Relaxed structures: Sc2O

In Sc2O, every Sc atom was replaced by Al or Y. Each began in the structure of Sc2O, and the atoms and the lattice relaxed within its symmetry.

Sc2O (I41/amd), relaxed in r2SCAN (VASP):
{"group": "I4_1/amd", "origin": 2, "cell": {"a": 4.382, "c": 9.768}, "sites": [["O", "4a", 0, 0.25, 0.875], ["Sc", "8e", 0, 0.25, 0.1078]]}

Sc2O (I41/amd), relaxed in PBEsol (Quantum ESPRESSO):
{"group": "I4_1/amd", "origin": 2, "cell": {"a": 4.349, "c": 9.58}, "sites": [["O", "4a", 0, 0.25, 0.875], ["Sc", "8e", 0, 0.25, 0.1081]]}

Sc2O (I41/amd), relaxed in OFR2 (VASP):
{"group": "I4_1/amd", "origin": 2, "cell": {"a": 4.365, "c": 9.645}, "sites": [["O", "4b", 0, 0.25, 0.375], ["Sc", "8e", 0, 0.25, 0.1416]]}

Al2O (I41/amd), unstable to distortion according to a learned potential, relaxed in r2SCAN (VASP):
{"group": "I4_1/amd", "origin": 2, "cell": {"a": 4.873, "c": 6.296}, "sites": [["Al", "8e", 0, 0.25, 0.1659], ["O", "4a", 0, 0.25, 0.875]]}

Al2O (I41/amd), unstable to distortion according to a learned potential, relaxed in PBEsol (Quantum ESPRESSO):
{"group": "I4_1/amd", "origin": 2, "cell": {"a": 4.817, "c": 6.435}, "sites": [["Al", "8e", 0, 0.25, 0.1644], ["O", "4a", 0, 0.25, 0.875]]}

Al2O (I41/amd), unstable to distortion according to a learned potential, relaxed in OFR2 (VASP):
{"group": "I4_1/amd", "origin": 2, "cell": {"a": 4.841, "c": 6.359}, "sites": [["Al", "8e", 0, 0.25, 0.1661], ["O", "4a", 0, 0.25, 0.875]]}

Y2O (I41/amd), relaxed in r2SCAN (VASP):
{"group": "I4_1/amd", "origin": 2, "cell": {"a": 4.753, "c": 10.716}, "sites": [["O", "4a", 0, 0.25, 0.875], ["Y", "8e", 0, 0.25, 0.107]]}

Y2O (I41/amd), relaxed in PBEsol (Quantum ESPRESSO):
{"group": "I4_1/amd", "origin": 2, "cell": {"a": 4.709, "c": 10.494}, "sites": [["O", "4a", 0, 0.25, 0.875], ["Y", "8e", 0, 0.25, 0.1084]]}

Y2O (I41/amd), relaxed in OFR2 (VASP):
{"group": "I4_1/amd", "origin": 2, "cell": {"a": 4.728, "c": 10.564}, "sites": [["O", "4a", 0, 0.25, 0.875], ["Y", "8e", 0, 0.25, 0.1078]]}

Al2O (I41/amd), held on the lattice of Sc2O, relaxed in r2SCAN (VASP):
{"group": "I4_1/amd", "origin": 2, "cell": {"a": 4.382, "c": 9.768}, "sites": [["Al", "8e", 0, 0.25, 0.1656], ["O", "4a", 0, 0.25, 0.875]]}

Al2O (I41/amd), held on the lattice of Sc2O, relaxed in PBEsol (Quantum ESPRESSO):
{"group": "I4_1/amd", "origin": 2, "cell": {"a": 4.349, "c": 9.58}, "sites": [["Al", "8e", 0, 0.25, 0.1595], ["O", "4a", 0, 0.25, 0.875]]}

Al2O (I41/amd), held on the lattice of Sc2O, relaxed in OFR2 (VASP):
{"group": "I4_1/amd", "origin": 2, "cell": {"a": 4.365, "c": 9.644}, "sites": [["Al", "8e", 0, 0.25, 0.1639], ["O", "4a", 0, 0.25, 0.875]]}
